Relaxed point defects in ScIrRhSi2 (P4/nmm)

Each is one defect in a periodic cell, named by the atoms that it adds and removes. Nearby atoms may have rearranged, and its site needn't be the most stable one. Unless it was free, the lattice is the bulk crystal's, which may come from another functional.

One interstitial H atom (HIr4Rh4Sc4Si8), relaxed in PBEsol with the lattice free:
21
Lattice="-3.9732 -3.9819 0 -7.9463 0 0 19.8658 0 -9.7359" pbc="T T T"
Si 10.935 -1.037 -8.497
Si 14.908 -1.047 -8.497
Sc 5.028 -3.033 -7.403
Sc 8.895 -3.033 -7.403
H 2.988 -3.033 -6.671
Si 6.961 -1.114 -6.169
Si 10.935 -0.97 -6.169
Rh 2.988 -3.033 -4.956
Rh -0.985 -3.033 -4.862
Rh 4.975 -1.042 -4.91
Rh 8.948 -1.042 -4.91
Si -2.984 -3.033 -3.646
Si 1.014 -3.033 -3.646
Sc 2.988 -1.061 -2.449
Sc -0.985 -1.023 -2.449
Si -6.953 -3.033 -1.334
Si -2.964 -3.033 -1.334
Ir -4.958 -3.033 -0.056
Ir -8.931 -3.033 -0.037
Ir -6.945 -1.042 -0.05
Ir -2.972 -1.042 -0.05
